Relaxed crystal structures

Li5AuO4 (C2/m), relaxed in r2SCAN:
{"group": "C2/m", "cell": {"a": 4.69, "b": 9.443, "c": 4.686, "beta": 102.51}, "sites": [["Au", "2a", 0, 0, 0], ["Li", "2d", 0, 0.5, 0.5], ["Li", "4g", 0, 0.2908, 0], ["Li", "4h", 0, 0.2194, 0.5], ["O", "8j", 0.2442, 0.1474, 0.2498]]}

Li2AgAuO4 (P42/mnm), relaxed in r2SCAN:
{"group": "P4_2/mnm", "cell": {"a": 4.368, "c": 9.728}, "sites": [["Au", "2a", 0, 0, 0], ["Ag", "2b", 0, 0, 0.5], ["Li", "4d", 0, 0.5, 0.25], ["O", "8j", 0.2503, 0.2503, 0.1333]]}

LiAuO2 (C2/m), relaxed in r2SCAN:
{"group": "C2/m", "cell": {"a": 5.686, "b": 2.861, "c": 6.339, "beta": 107.15}, "sites": [["Li", "2a", 0, 0, 0], ["Au", "2d", 0, 0.5, 0.5], ["O", "4i", 0.4091, 0, 0.1908]]}
